Relaxed structures from a DFT study of an adatom of Ag on free-standing monolayer 2H-MoSe2

They can include metastable forms and reference structures, such as a clean host or a free molecule. Learned potentials proposed many of the starting structures, and made any amorphous part.

A slab (AgMo36Se72, net moment 1 μB), relaxed in HSE06:
109
Lattice="19.6876 0 0 -9.8438 17.05 0 0 0 19" pbc="T T F"
Se 0.001 1.887 6.745
Se 3.282 1.895 6.734
Se 6.563 1.894 6.731
Se 9.844 1.894 6.729
Se 13.126 1.894 6.731
Se 16.407 1.894 6.735
Se -1.639 4.732 6.737
Se 1.64 4.732 6.736
Se 4.922 4.737 6.731
Se 8.204 4.736 6.729
Se 11.485 4.736 6.73
Se 14.767 4.737 6.732
Se -3.281 7.578 6.734
Se 0 7.577 6.735
Se 3.281 7.578 6.733
Se 6.562 7.577 6.731
Se 9.844 7.577 6.731
Se 13.126 7.578 6.732
Se -4.925 10.422 6.737
Se -1.642 10.42 6.735
Se 1.641 10.42 6.734
Se 4.924 10.421 6.736
Se 8.203 10.418 6.734
Se 11.484 10.419 6.735
Se -6.569 13.265 6.746
Se -3.285 13.262 6.737
Se 0 13.261 6.733
Se 3.285 13.262 6.736
Se 6.57 13.264 6.745
Se -4.922 16.103 6.735
Se -1.64 16.102 6.732
Se 1.641 16.102 6.731
Se 4.923 16.103 6.734
Se 9.844 13.265 6.751
Se -8.207 16.1 6.75
Se 8.208 16.1 6.751
Mo 0 -0.001 8.406
Mo 3.288 0.005 8.383
Mo 6.565 0.001 8.382
Mo 9.844 0 8.381
Mo 13.123 0 8.382
Mo 16.4 0.004 8.383
Mo 1.644 2.84 8.389
Mo 4.924 2.844 8.382
Mo 8.205 2.842 8.38
Mo 11.484 2.842 8.38
Mo 14.765 2.844 8.382
Mo 18.046 2.84 8.389
Mo -3.281 5.683 8.384
Mo 0 5.683 8.386
Mo 3.282 5.683 8.383
Mo 6.564 5.683 8.38
Mo 9.844 5.682 8.38
Mo 13.125 5.683 8.381
Mo -4.922 8.525 8.384
Mo -1.641 8.525 8.384
Mo 1.64 8.525 8.384
Mo 4.922 8.524 8.383
Mo 8.202 8.521 8.382
Mo 11.485 8.522 8.382
Mo -3.282 11.367 8.386
Mo 0 11.367 8.384
Mo 3.281 11.367 8.385
Mo 6.566 11.365 8.389
Mo 9.843 11.358 8.383
Mo 13.122 11.365 8.39
Mo -8.205 14.209 8.407
Mo -4.923 14.211 8.39
Mo -1.64 14.209 8.384
Mo 1.641 14.209 8.383
Mo 4.923 14.211 8.389
Mo 8.205 14.208 8.406
Se 0.001 1.904 10.046
Se 3.289 1.899 10.038
Se 6.566 1.896 10.031
Se 9.844 1.895 10.03
Se 13.123 1.896 10.031
Se 16.4 1.899 10.038
Se -1.642 4.737 10.036
Se 1.643 4.738 10.035
Se 4.925 4.738 10.032
Se 8.205 4.735 10.03
Se 11.484 4.735 10.03
Se 14.764 4.737 10.033
Se -3.281 7.578 10.034
Se 0 7.578 10.035
Se 3.282 7.577 10.033
Se 6.563 7.575 10.032
Se 9.844 7.574 10.031
Se 13.125 7.576 10.033
Se -4.922 10.417 10.036
Se -1.64 10.419 10.035
Se 1.64 10.419 10.034
Se 4.921 10.417 10.034
Se 8.203 10.41 10.037
Se 11.484 10.411 10.038
Se -6.555 13.256 10.046
Se -3.279 13.262 10.036
Se 0.001 13.262 10.034
Se 3.28 13.262 10.035
Se 6.554 13.256 10.045
Se -4.915 16.107 10.037
Se -1.639 16.104 10.032
Se 1.639 16.104 10.032
Se 4.916 16.107 10.037
Se 9.843 13.26 10.058
Se -8.202 16.104 10.058
Se 8.203 16.103 10.058
Ag 9.848 15.155 12.271

A slab (AgMo36Se72, net moment 1 μB), relaxed in HSE06:
109
Lattice="19.6876 0 0 -9.8438 17.05 0 0 0 19" pbc="T T F"
Se 3.283 1.895 6.745
Se 6.564 1.894 6.741
Se 9.845 1.893 6.739
Se 13.126 1.895 6.741
Se 16.406 1.896 6.745
Se -1.641 4.732 6.744
Se 1.642 4.731 6.745
Se 4.923 4.736 6.74
Se 8.204 4.735 6.739
Se 11.485 4.736 6.739
Se 14.766 4.737 6.74
Se -3.281 7.578 6.741
Se 0 7.575 6.742
Se 3.281 7.577 6.741
Se 6.563 7.577 6.739
Se 9.844 7.577 6.738
Se 13.125 7.578 6.739
Se -4.922 10.42 6.741
Se -1.641 10.42 6.742
Se 1.641 10.419 6.742
Se 4.922 10.419 6.741
Se 8.203 10.418 6.74
Se 11.484 10.418 6.74
Se -6.566 13.261 6.744
Se -3.283 13.263 6.743
Se 0.001 13.261 6.741
Se 3.284 13.262 6.742
Se 6.567 13.262 6.745
Se 9.844 13.258 6.745
Se -4.925 16.105 6.746
Se -1.641 16.103 6.741
Se 1.642 16.103 6.741
Se 4.926 16.106 6.745
Se 0.001 1.89 6.751
Se -8.205 16.103 6.752
Se 8.206 16.104 6.751
Mo 0 -0.001 8.403
Mo 3.284 0.007 8.397
Mo 6.564 0 8.392
Mo 9.844 0 8.39
Mo 13.125 0.001 8.392
Mo 16.405 0.006 8.397
Mo 1.649 2.84 8.397
Mo 4.926 2.844 8.392
Mo 8.205 2.842 8.39
Mo 11.485 2.841 8.39
Mo 14.763 2.845 8.392
Mo 18.041 2.842 8.397
Mo -3.283 5.685 8.392
Mo 0 5.681 8.394
Mo 3.284 5.684 8.392
Mo 6.564 5.683 8.389
Mo 9.844 5.683 8.389
Mo 13.125 5.684 8.389
Mo -4.922 8.525 8.39
Mo -1.641 8.525 8.391
Mo 1.641 8.524 8.391
Mo 4.922 8.524 8.39
Mo 8.203 8.523 8.389
Mo 11.484 8.524 8.389
Mo -3.282 11.367 8.391
Mo 0 11.367 8.391
Mo 3.282 11.367 8.391
Mo 6.562 11.364 8.391
Mo 9.843 11.361 8.391
Mo 13.124 11.364 8.392
Mo -4.924 14.208 8.395
Mo -1.64 14.208 8.392
Mo 1.641 14.208 8.391
Mo 4.924 14.209 8.394
Mo 8.208 14.202 8.397
Mo 11.481 14.201 8.397
Se 6.567 1.896 10.041
Se 9.845 1.895 10.04
Se 13.123 1.896 10.041
Se 16.397 1.901 10.05
Se -1.643 4.74 10.044
Se 1.644 4.74 10.044
Se 4.926 4.738 10.041
Se 8.205 4.736 10.039
Se 11.484 4.736 10.039
Se 14.763 4.739 10.041
Se -3.282 7.579 10.041
Se 0 7.578 10.042
Se 3.282 7.578 10.041
Se 6.564 7.577 10.04
Se 9.844 7.576 10.039
Se 13.124 7.578 10.04
Se -4.922 10.418 10.041
Se -1.641 10.42 10.041
Se 1.641 10.419 10.041
Se 4.921 10.418 10.041
Se 8.203 10.415 10.041
Se 11.484 10.415 10.042
Se -6.56 13.255 10.045
Se -3.28 13.261 10.042
Se 0.001 13.261 10.041
Se 3.282 13.261 10.042
Se 6.561 13.256 10.044
Se -4.917 16.103 10.044
Se -1.639 16.103 10.041
Se 1.64 16.103 10.041
Se 4.918 16.103 10.044
Se 0.001 1.898 10.058
Se 3.292 1.901 10.05
Se 9.844 13.248 10.05
Se -8.2 16.1 10.058
Se 8.201 16.1 10.058
Ag -0.002 0.002 12.262

A slab (AgMo36Se72, charge -1), relaxed in r2SCAN+rVV10:
109
Lattice="19.822 0 0 -9.911 17.1663 0 0 0 19" pbc="T T F"
Se 0.001 1.888 6.803
Se 3.303 1.904 6.777
Se 6.606 1.906 6.773
Se 9.911 1.906 6.769
Se 13.217 1.906 6.772
Se 16.521 1.904 6.776
Se -1.647 4.76 6.785
Se 1.648 4.759 6.786
Se 4.952 4.77 6.774
Se 8.258 4.769 6.769
Se 11.564 4.769 6.769
Se 14.871 4.77 6.773
Se -3.301 7.631 6.78
Se 0 7.629 6.782
Se 3.302 7.63 6.78
Se 6.604 7.631 6.773
Se 9.912 7.631 6.772
Se 13.219 7.632 6.774
Se -4.96 10.498 6.786
Se -1.652 10.491 6.783
Se 1.652 10.49 6.782
Se 4.961 10.498 6.785
Se 8.261 10.493 6.776
Se 11.562 10.493 6.777
Se 0 13.349 6.781
Se -6.623 13.361 6.804
Se -3.313 13.352 6.787
Se 3.314 13.352 6.785
Se 6.624 13.361 6.802
Se 9.912 13.371 6.8
Se -8.275 16.203 6.8
Se -4.958 16.212 6.777
Se -1.651 16.208 6.774
Se 1.652 16.208 6.774
Se 4.959 16.212 6.776
Se 8.277 16.203 6.799
Mo 3.306 0 8.424
Mo 6.612 -0.001 8.43
Mo 9.912 0 8.429
Mo 13.211 0 8.429
Mo 16.518 0 8.423
Mo 1.658 2.853 8.445
Mo 4.958 2.865 8.43
Mo 8.261 2.861 8.426
Mo 11.562 2.861 8.426
Mo 14.865 2.864 8.429
Mo 18.165 2.853 8.445
Mo -3.302 5.722 8.435
Mo 0 5.724 8.441
Mo 3.304 5.722 8.435
Mo 6.608 5.722 8.429
Mo 9.911 5.721 8.426
Mo 13.215 5.722 8.429
Mo -4.955 8.584 8.436
Mo -1.65 8.583 8.439
Mo 1.651 8.583 8.439
Mo 4.956 8.584 8.435
Mo 8.257 8.58 8.429
Mo 11.566 8.58 8.43
Mo -3.301 11.443 8.442
Mo 0.001 11.443 8.439
Mo 3.302 11.443 8.441
Mo 6.618 11.443 8.445
Mo 9.912 11.442 8.423
Mo 13.206 11.443 8.446
Mo -4.959 14.314 8.446
Mo -1.652 14.304 8.436
Mo 1.653 14.304 8.435
Mo 4.96 14.314 8.445
Mo 8.272 14.313 8.481
Mo 11.551 14.312 8.482
Mo 9.911 17.151 8.481
Se 0 1.917 10.118
Se 3.315 1.905 10.097
Se 6.611 1.909 10.083
Se 9.912 1.91 10.085
Se 13.213 1.909 10.082
Se 16.508 1.904 10.096
Se -1.654 4.766 10.095
Se 1.655 4.766 10.095
Se 4.958 4.768 10.089
Se 8.262 4.767 10.085
Se 11.561 4.767 10.084
Se 14.865 4.768 10.089
Se -3.304 7.628 10.092
Se 0.001 7.631 10.099
Se 3.305 7.629 10.092
Se 6.609 7.628 10.089
Se 9.911 7.626 10.083
Se 13.214 7.627 10.089
Se -4.958 10.489 10.096
Se -1.649 10.489 10.099
Se 1.651 10.489 10.099
Se 4.959 10.49 10.095
Se 8.267 10.482 10.097
Se 11.556 10.482 10.097
Se -6.598 13.346 10.118
Se 6.599 13.346 10.117
Se -3.304 13.354 10.096
Se 0.001 13.353 10.092
Se 3.305 13.354 10.095
Se -4.952 16.223 10.098
Se -1.65 16.214 10.09
Se 1.652 16.214 10.089
Se 4.953 16.223 10.096
Se 9.911 13.356 10.158
Se -8.262 16.21 10.158
Se 8.263 16.21 10.158
Ag 9.907 15.263 12.231

A slab (AgMo36Se72, charge -1), relaxed in r2SCAN+rVV10:
109
Lattice="19.822 0 0 -9.911 17.1663 0 0 0 19" pbc="T T F"
Se 0 1.89 6.783
Se 3.301 1.905 6.782
Se 6.606 1.906 6.773
Se 9.911 1.905 6.772
Se 13.216 1.906 6.773
Se 16.521 1.905 6.782
Se -1.649 4.756 6.784
Se 1.649 4.756 6.784
Se 4.954 4.767 6.773
Se 8.259 4.768 6.771
Se 11.563 4.768 6.771
Se 14.868 4.767 6.773
Se -3.302 7.627 6.776
Se 0 7.625 6.776
Se 3.302 7.627 6.776
Se 6.606 7.63 6.772
Se 9.911 7.629 6.771
Se 13.216 7.63 6.772
Se -4.956 10.492 6.775
Se -1.652 10.49 6.776
Se 1.652 10.49 6.776
Se 4.956 10.492 6.776
Se 8.26 10.491 6.773
Se 11.562 10.491 6.773
Se -6.617 13.359 6.783
Se -3.307 13.353 6.776
Se 0 13.351 6.776
Se 3.307 13.353 6.776
Se 6.617 13.359 6.784
Se 9.911 13.354 6.782
Se -8.274 16.22 6.782
Se -4.967 16.216 6.783
Se -1.654 16.211 6.775
Se 1.654 16.211 6.775
Se 4.967 16.216 6.784
Se 8.274 16.22 6.782
Mo 3.291 0.004 8.439
Mo 6.608 0.002 8.432
Mo 9.911 -0.001 8.43
Mo 13.214 0.002 8.432
Mo 16.531 0.003 8.44
Mo 1.649 2.848 8.44
Mo 18.173 2.848 8.441
Mo 4.961 2.864 8.429
Mo 8.26 2.861 8.428
Mo 11.562 2.861 8.428
Mo 14.86 2.864 8.43
Mo 0 5.72 8.437
Mo 3.306 5.721 8.433
Mo 6.608 5.722 8.429
Mo 9.911 5.721 8.427
Mo 13.214 5.722 8.429
Mo 16.516 5.721 8.433
Mo -4.955 8.583 8.43
Mo -1.651 8.583 8.433
Mo 1.651 8.583 8.433
Mo 4.955 8.583 8.431
Mo 8.259 8.582 8.429
Mo 11.563 8.582 8.429
Mo -3.303 11.444 8.433
Mo 0 11.444 8.432
Mo 3.303 11.445 8.433
Mo 6.609 11.442 8.433
Mo 9.911 11.436 8.43
Mo 13.213 11.442 8.432
Mo -4.956 14.305 8.437
Mo -1.652 14.303 8.432
Mo 1.652 14.303 8.432
Mo 4.956 14.305 8.437
Mo 8.269 14.314 8.44
Mo 11.553 14.313 8.44
Mo -0.001 -0.001 8.462
Se 0 1.904 10.143
Se 3.312 1.911 10.107
Se 6.608 1.91 10.088
Se 9.911 1.908 10.087
Se 13.214 1.91 10.088
Se 16.51 1.911 10.107
Se -1.652 4.768 10.093
Se 1.652 4.767 10.093
Se 4.959 4.767 10.088
Se 8.26 4.768 10.085
Se 11.562 4.768 10.085
Se 14.863 4.767 10.089
Se -3.303 7.628 10.088
Se 0 7.629 10.092
Se 3.303 7.628 10.088
Se 6.608 7.628 10.087
Se 9.911 7.627 10.085
Se 13.214 7.628 10.087
Se -4.956 10.49 10.088
Se -1.651 10.49 10.09
Se 1.651 10.49 10.09
Se 4.956 10.49 10.088
Se 8.261 10.487 10.089
Se 11.561 10.487 10.089
Se 9.911 13.342 10.107
Se -6.607 13.351 10.093
Se -3.304 13.351 10.092
Se 0 13.35 10.09
Se 3.304 13.351 10.092
Se 6.607 13.351 10.093
Se -8.261 16.213 10.142
Se -4.956 16.212 10.092
Se -1.653 16.212 10.088
Se 1.652 16.212 10.088
Se 4.955 16.212 10.093
Se 8.262 16.214 10.144
Ag 9.905 17.162 12.229

A slab (AgMo36Se72, charge -1), relaxed in HSE06:
109
Lattice="19.6876 0 0 -9.8438 17.05 0 0 0 19" pbc="T T F"
Se 0 1.873 6.745
Se 3.278 1.89 6.719
Se 6.56 1.893 6.711
Se 9.844 1.893 6.707
Se 13.128 1.893 6.711
Se 16.41 1.89 6.718
Se -1.636 4.727 6.725
Se 1.637 4.727 6.726
Se 4.918 4.737 6.713
Se 8.202 4.737 6.707
Se 11.486 4.737 6.707
Se 14.77 4.737 6.713
Se -3.279 7.579 6.72
Se 0 7.577 6.722
Se 3.279 7.579 6.72
Se 6.559 7.581 6.713
Se 9.844 7.581 6.711
Se 13.128 7.581 6.713
Se -4.928 10.428 6.726
Se -1.642 10.42 6.722
Se 1.642 10.42 6.722
Se 4.928 10.427 6.725
Se 8.206 10.424 6.718
Se 11.482 10.424 6.718
Se -6.581 13.272 6.746
Se -3.291 13.262 6.726
Se 0 13.259 6.719
Se 3.291 13.262 6.725
Se 6.581 13.272 6.745
Se 9.844 13.283 6.742
Se -8.222 16.092 6.743
Se -4.927 16.102 6.719
Se -1.642 16.098 6.713
Se 1.642 16.098 6.712
Se 4.928 16.102 6.718
Se 8.223 16.092 6.742
Mo 3.281 -0.001 8.36
Mo 6.566 0 8.362
Mo 9.844 0 8.36
Mo 13.122 0 8.361
Mo 16.407 -0.001 8.359
Mo 1.647 2.835 8.379
Mo 4.923 2.844 8.362
Mo 8.204 2.842 8.356
Mo 11.484 2.842 8.356
Mo 14.764 2.844 8.361
Mo 18.041 2.835 8.378
Mo -3.281 5.683 8.367
Mo 0 5.684 8.374
Mo 3.281 5.683 8.368
Mo 6.562 5.683 8.36
Mo 9.844 5.682 8.356
Mo 13.126 5.683 8.36
Mo -4.922 8.525 8.368
Mo -1.64 8.525 8.371
Mo 1.64 8.525 8.371
Mo 4.922 8.525 8.367
Mo 8.202 8.522 8.362
Mo 11.486 8.522 8.362
Mo -3.28 11.366 8.374
Mo 0 11.366 8.371
Mo 3.281 11.366 8.373
Mo 6.572 11.365 8.378
Mo 9.844 11.368 8.36
Mo 13.116 11.365 8.379
Mo -4.925 14.217 8.379
Mo -1.641 14.208 8.367
Mo 1.641 14.208 8.367
Mo 4.925 14.217 8.378
Mo 8.217 14.216 8.418
Mo 11.47 14.216 8.419
Mo 9.844 17.034 8.418
Se 0 1.906 10.043
Se 3.292 1.891 10.024
Se 6.566 1.896 10.008
Se 9.844 1.897 10.007
Se 13.122 1.896 10.007
Se 16.395 1.891 10.023
Se -1.644 4.734 10.021
Se 1.644 4.734 10.021
Se 4.924 4.736 10.014
Se 8.206 4.735 10.007
Se 11.482 4.735 10.007
Se 14.763 4.735 10.013
Se -3.283 7.577 10.017
Se 0 7.579 10.023
Se 3.283 7.577 10.017
Se 6.564 7.576 10.014
Se 9.844 7.574 10.008
Se 13.124 7.576 10.014
Se -4.925 10.418 10.021
Se -1.639 10.419 10.023
Se 1.64 10.419 10.023
Se 4.925 10.418 10.021
Se 8.211 10.412 10.023
Se 11.476 10.412 10.023
Se -6.552 13.255 10.044
Se -3.281 13.264 10.021
Se 0 13.263 10.017
Se 3.281 13.264 10.02
Se 6.552 13.255 10.043
Se -4.919 16.114 10.024
Se -1.639 16.105 10.013
Se 1.64 16.105 10.013
Se 4.919 16.114 10.023
Se 9.844 13.272 10.09
Se -8.212 16.097 10.09
Se 8.212 16.097 10.089
Ag 9.845 15.155 12.293

A slab (AgMo36Se72, charge -1), relaxed in HSE06:
109
Lattice="19.6876 0 0 -9.8438 17.05 0 0 0 19" pbc="T T F"
Se 0 1.877 6.719
Se 3.279 1.893 6.716
Se 6.561 1.893 6.709
Se 9.844 1.892 6.708
Se 13.127 1.893 6.709
Se 16.409 1.893 6.716
Se -1.638 4.723 6.72
Se 1.638 4.723 6.72
Se 4.92 4.735 6.709
Se 8.202 4.736 6.707
Se 11.485 4.736 6.707
Se 14.767 4.735 6.709
Se -3.279 7.576 6.712
Se 0 7.574 6.712
Se 3.279 7.576 6.712
Se 6.561 7.579 6.708
Se 9.844 7.579 6.707
Se 13.127 7.579 6.708
Se -4.922 10.422 6.712
Se -1.641 10.419 6.712
Se 1.641 10.419 6.712
Se 4.922 10.422 6.712
Se 8.203 10.421 6.709
Se 11.484 10.421 6.709
Se -6.572 13.27 6.72
Se -3.284 13.263 6.712
Se 0 13.261 6.712
Se 3.285 13.263 6.712
Se 6.573 13.27 6.72
Se 9.844 13.264 6.716
Se -8.218 16.111 6.719
Se -4.935 16.107 6.72
Se -1.643 16.102 6.711
Se 1.643 16.102 6.712
Se 4.935 16.107 6.72
Se 8.218 16.111 6.719
Mo 0 0 8.393
Mo 3.27 0.008 8.368
Mo 6.563 0.002 8.361
Mo 9.844 -0.001 8.359
Mo 13.125 0.002 8.361
Mo 16.418 0.008 8.368
Mo 1.642 2.827 8.368
Mo 4.927 2.844 8.358
Mo 8.204 2.841 8.357
Mo 11.484 2.841 8.357
Mo 14.761 2.844 8.358
Mo 18.046 2.827 8.368
Mo 0 5.683 8.366
Mo 3.283 5.682 8.361
Mo 6.563 5.684 8.357
Mo 9.844 5.683 8.355
Mo 13.125 5.684 8.357
Mo 16.405 5.682 8.361
Mo -4.921 8.525 8.359
Mo -1.639 8.525 8.362
Mo 1.639 8.525 8.362
Mo 4.922 8.525 8.359
Mo 8.203 8.524 8.357
Mo 11.485 8.524 8.357
Mo -6.564 11.366 8.361
Mo -3.28 11.368 8.362
Mo 0 11.366 8.361
Mo 3.281 11.368 8.362
Mo 6.564 11.366 8.361
Mo 9.844 11.361 8.358
Mo -4.922 14.208 8.366
Mo -1.641 14.207 8.362
Mo 1.642 14.207 8.362
Mo 4.922 14.208 8.366
Mo 8.216 14.214 8.368
Mo 11.472 14.214 8.368
Se 3.291 1.9 10.029
Se 6.564 1.897 10.009
Se 9.844 1.895 10.008
Se 13.124 1.897 10.009
Se 16.397 1.9 10.029
Se -1.64 4.733 10.013
Se 1.64 4.733 10.013
Se 4.925 4.735 10.009
Se 8.204 4.736 10.005
Se 11.484 4.736 10.005
Se 14.763 4.735 10.009
Se -3.281 7.576 10.01
Se 0 7.578 10.014
Se 3.281 7.576 10.009
Se 6.563 7.577 10.008
Se 9.844 7.577 10.005
Se 13.125 7.577 10.008
Se -4.923 10.42 10.01
Se -1.64 10.419 10.011
Se 1.641 10.419 10.011
Se 4.923 10.42 10.009
Se 8.205 10.417 10.009
Se 11.483 10.417 10.009
Se 9.844 13.25 10.029
Se -6.565 13.263 10.013
Se -3.281 13.261 10.014
Se 0 13.261 10.011
Se 3.282 13.261 10.014
Se 6.565 13.263 10.013
Se -4.924 16.104 10.013
Se -1.642 16.103 10.009
Se 1.642 16.103 10.009
Se 4.925 16.104 10.013
Se 0 1.885 10.065
Se -8.211 16.107 10.064
Se 8.211 16.107 10.065
Ag -0.002 0 12.293

A slab (AgMo36Se72, charge -2, net moment 1 μB), relaxed in r2SCAN+rVV10:
109
Lattice="19.822 0 0 -9.911 17.1663 0 0 0 19" pbc="T T F"
Se 11.562 4.769 6.75
Se 0 1.886 6.78
Se 3.303 1.903 6.755
Se 6.605 1.906 6.754
Se 9.91 1.906 6.751
Se 13.215 1.907 6.752
Se 16.519 1.904 6.753
Se -1.648 4.759 6.761
Se 1.647 4.759 6.762
Se 4.953 4.769 6.753
Se 8.258 4.769 6.751
Se 14.869 4.769 6.752
Se -3.304 7.631 6.757
Se 0 7.627 6.758
Se 3.303 7.63 6.758
Se 6.604 7.631 6.753
Se 9.911 7.631 6.752
Se 13.217 7.632 6.752
Se -4.962 10.498 6.763
Se -1.653 10.492 6.759
Se 1.652 10.492 6.758
Se 4.962 10.497 6.762
Se 8.261 10.495 6.755
Se 11.56 10.495 6.756
Se -6.625 13.363 6.781
Se -3.315 13.354 6.765
Se -0.001 13.35 6.758
Se 3.313 13.354 6.763
Se 6.624 13.362 6.779
Se 9.911 13.37 6.777
Se -8.276 16.203 6.776
Se -4.96 16.213 6.757
Se -1.652 16.21 6.754
Se 1.651 16.21 6.752
Se 4.959 16.213 6.754
Se 8.276 16.204 6.776
Mo 3.302 0 8.402
Mo 9.91 0 8.407
Mo 13.212 -0.002 8.406
Mo 16.519 0.001 8.4
Mo 1.659 2.852 8.42
Mo 4.955 2.863 8.408
Mo 8.26 2.862 8.406
Mo 11.561 2.862 8.404
Mo 14.866 2.863 8.405
Mo 18.163 2.852 8.419
Mo -3.303 5.72 8.409
Mo -0.001 5.722 8.414
Mo 3.302 5.72 8.41
Mo 6.607 5.722 8.407
Mo 9.91 5.721 8.405
Mo 13.214 5.722 8.405
Mo -4.957 8.585 8.41
Mo -1.651 8.584 8.412
Mo 1.65 8.584 8.412
Mo 4.956 8.584 8.41
Mo 8.257 8.581 8.406
Mo 11.564 8.582 8.406
Mo -3.304 11.443 8.416
Mo 0 11.443 8.412
Mo 3.303 11.443 8.415
Mo 6.616 11.444 8.42
Mo 9.911 11.445 8.402
Mo 13.205 11.444 8.421
Mo -4.961 14.316 8.422
Mo -1.653 14.307 8.412
Mo 1.652 14.307 8.411
Mo 4.961 14.315 8.419
Mo -3.302 17.164 8.408
Mo 8.272 14.313 8.455
Mo 11.549 14.315 8.456
Mo 9.912 17.149 8.455
Se -0.001 1.915 10.089
Se 3.313 1.904 10.072
Se 6.608 1.909 10.059
Se 9.911 1.909 10.061
Se 13.213 1.909 10.057
Se 16.507 1.905 10.07
Se -1.654 4.766 10.067
Se 1.652 4.766 10.067
Se 4.956 4.768 10.064
Se 8.261 4.768 10.061
Se 11.56 4.768 10.06
Se 14.865 4.767 10.062
Se -3.306 7.629 10.063
Se 0 7.629 10.068
Se 3.305 7.629 10.064
Se 6.608 7.629 10.063
Se 9.911 7.627 10.058
Se 13.214 7.629 10.063
Se -4.959 10.489 10.068
Se -1.65 10.49 10.07
Se 1.65 10.49 10.069
Se 4.958 10.49 10.067
Se 8.266 10.485 10.07
Se 11.555 10.484 10.071
Se -6.601 13.349 10.092
Se 6.599 13.348 10.09
Se -3.306 13.355 10.068
Se 0 13.352 10.065
Se 3.305 13.355 10.066
Se 9.91 13.354 10.128
Se -8.263 16.211 10.129
Se -4.954 16.222 10.073
Se -1.651 16.215 10.065
Se 1.651 16.215 10.064
Se 4.954 16.222 10.07
Se 8.261 16.212 10.127
Ag 9.908 15.259 12.25

A slab (AgMo36Se72, charge -2, net moment 3 μB), relaxed in r2SCAN+rVV10:
109
Lattice="19.822 0 0 -9.911 17.1663 0 0 0 19" pbc="T T F"
Se -0.001 1.901 6.787
Se 3.303 1.909 6.777
Se 6.606 1.906 6.774
Se 9.91 1.905 6.773
Se 13.214 1.906 6.776
Se 16.517 1.907 6.779
Se -1.651 4.764 6.781
Se 1.649 4.765 6.78
Se 4.953 4.769 6.775
Se 8.258 4.768 6.773
Se 11.563 4.768 6.773
Se 14.867 4.768 6.777
Se -3.304 7.629 6.779
Se -0.001 7.628 6.779
Se 3.302 7.629 6.778
Se 6.605 7.629 6.776
Se 9.91 7.629 6.776
Se 13.215 7.629 6.777
Se -4.958 10.492 6.782
Se -1.653 10.49 6.779
Se 1.651 10.49 6.779
Se 4.956 10.492 6.782
Se 8.257 10.489 6.78
Se 11.562 10.49 6.78
Se -0.001 13.349 6.778
Se -6.613 13.353 6.789
Se -3.307 13.35 6.782
Se 3.306 13.351 6.782
Se 6.611 13.353 6.789
Se 9.909 13.352 6.795
Se -8.261 16.211 6.794
Se -4.954 16.211 6.778
Se -1.652 16.21 6.775
Se 1.651 16.21 6.776
Se 4.954 16.211 6.78
Se 8.259 16.21 6.794
Mo 3.315 0.006 8.429
Mo 6.61 -0.001 8.428
Mo 9.91 -0.002 8.427
Mo 13.211 -0.001 8.43
Mo 16.507 0.004 8.432
Mo 19.82 0 8.448
Mo 1.652 2.859 8.435
Mo 4.956 2.863 8.428
Mo 8.258 2.86 8.425
Mo 11.561 2.861 8.426
Mo 14.864 2.862 8.43
Mo 18.169 2.859 8.436
Mo -3.304 5.721 8.431
Mo -0.001 5.721 8.433
Mo 3.303 5.721 8.43
Mo 6.606 5.721 8.427
Mo 9.911 5.72 8.426
Mo 13.213 5.721 8.428
Mo -4.956 8.583 8.431
Mo -1.652 8.582 8.432
Mo 1.65 8.582 8.432
Mo 4.954 8.582 8.431
Mo 8.257 8.579 8.43
Mo 11.563 8.58 8.43
Mo -3.304 11.442 8.433
Mo -0.001 11.442 8.432
Mo 3.302 11.443 8.434
Mo 6.608 11.443 8.438
Mo 9.909 11.432 8.433
Mo 13.212 11.443 8.437
Mo -4.957 14.306 8.436
Mo -1.652 14.305 8.431
Mo 1.65 14.304 8.431
Mo 4.956 14.306 8.438
Mo 8.257 14.304 8.45
Mo 11.562 14.303 8.449
Se 0 1.913 10.096
Se 3.31 1.912 10.085
Se 6.609 1.908 10.079
Se 9.91 1.907 10.078
Se 13.21 1.908 10.08
Se 16.511 1.912 10.087
Se -1.653 4.769 10.085
Se 1.652 4.769 10.084
Se 4.956 4.769 10.081
Se 8.258 4.767 10.078
Se 11.561 4.767 10.079
Se 14.864 4.769 10.082
Se -3.304 7.628 10.084
Se -0.001 7.629 10.085
Se 3.302 7.628 10.083
Se 6.605 7.625 10.082
Se 9.909 7.625 10.081
Se 13.215 7.626 10.082
Se -4.955 10.488 10.086
Se -1.652 10.489 10.085
Se 1.65 10.489 10.086
Se 4.953 10.488 10.086
Se 8.256 10.481 10.088
Se 11.563 10.481 10.087
Se -6.603 13.348 10.096
Se 6.601 13.347 10.098
Se 9.911 13.345 10.101
Se -3.302 13.351 10.085
Se -0.001 13.35 10.084
Se 3.301 13.351 10.086
Se -8.252 16.217 10.097
Se -4.948 16.216 10.086
Se -1.651 16.213 10.082
Se 1.648 16.212 10.082
Se 4.946 16.215 10.088
Se 8.254 16.216 10.101
Ag 9.93 15.271 12.227
